Relaxed point defects in BaO (P63/mmc)

Each is one defect in a periodic cell, named by the atoms that it adds and removes. Nearby atoms may have rearranged, and its site needn't be the most stable one. Unless it was free, the lattice is the bulk crystal's, which may come from another functional.

One interstitial Na atom (Ba48NaO48, charge +1), relaxed in r2SCAN:
97
Lattice="11.3605 6.559 0 0 13.118 0 0 0 13.2326" pbc="T T T"
O 3.797 6.518 0.004
O 7.593 6.572 0.004
O 1.891 9.783 0.026
O 5.648 9.833 0.004
O 9.427 9.851 0.027
O 7.551 13.132 0.004
O 11.35 13.075 0.004
O 5.72 16.408 0.026
O 9.498 16.394 0.004
Na 1.885 14.199 0.462
Ba 1.893 5.428 1.641
Ba 5.656 12.027 1.64
Ba 9.489 18.586 1.641
Ba 5.719 5.487 1.653
Ba 3.795 8.684 1.653
Ba 7.524 8.752 1.653
Ba 9.426 12.05 1.652
Ba 11.349 15.241 1.652
Ba 7.624 15.311 1.652
Ba 11.177 8.839 1.81
Ba 1.893 11.804 1.808
Ba 3.965 15.397 1.803
O 1.89 3.245 3.268
O 3.791 6.518 3.308
O 7.596 6.568 3.309
O 1.891 9.762 3.339
O 5.65 9.839 3.308
O 9.409 9.861 3.339
O 0.022 13.119 3.269
O 3.766 13.12 3.269
O 7.549 13.127 3.309
O 11.354 13.076 3.308
O 5.736 16.417 3.337
O 9.495 16.396 3.309
Ba 1.893 14.201 4.924
Ba 3.791 4.39 4.982
Ba 1.892 7.623 4.972
Ba 5.679 7.641 4.973
Ba 9.439 7.631 4.984
Ba 3.808 10.903 4.983
Ba 7.557 10.93 4.972
Ba 11.354 10.95 4.986
Ba 5.707 14.191 4.984
Ba 9.467 14.2 4.976
Ba 7.589 17.488 4.971
Ba 11.337 17.462 4.985
O 1.893 3.276 6.582
O 3.8 6.538 6.62
O 7.576 6.565 6.62
O 1.894 9.809 6.61
O 5.664 9.821 6.62
O 9.45 9.835 6.61
O 3.792 13.104 6.582
O 7.571 13.124 6.621
O 11.347 13.098 6.62
O 5.695 16.398 6.61
O 9.482 16.381 6.621
O 11.354 19.663 6.583
Ba 11.314 8.762 8.167
Ba 1.893 11.96 8.167
Ba 3.834 15.321 8.165
Ba 1.894 5.467 8.282
Ba 5.686 5.465 8.291
Ba 3.792 8.725 8.292
Ba 7.562 8.735 8.292
Ba 5.69 12.008 8.282
Ba 9.461 12.022 8.291
Ba 7.583 15.295 8.29
Ba 11.356 15.285 8.29
Ba 9.457 18.568 8.283
O 1.896 3.29 9.841
O 3.805 13.096 9.842
O 11.343 19.657 9.842
O 3.788 6.541 9.936
O 7.579 6.554 9.936
O 1.896 9.835 9.93
O 5.673 9.831 9.936
O 9.472 9.824 9.93
O 7.571 13.111 9.934
O 11.358 13.103 9.934
O 5.672 16.384 9.93
O 9.471 16.388 9.934
Ba 1.895 14.201 11.069
Ba 3.791 4.344 11.597
Ba 1.893 7.627 11.582
Ba 5.68 7.642 11.574
Ba 9.481 7.655 11.598
Ba 0.018 10.926 11.597
Ba 3.767 10.926 11.598
Ba 7.56 10.929 11.582
Ba 11.355 10.902 11.598
Ba 5.667 14.214 11.597
Ba 9.467 14.201 11.578
Ba 7.586 17.487 11.582
O 1.888 3.215 13.213
O 0.043 13.128 13.215
O 3.74 13.14 13.215
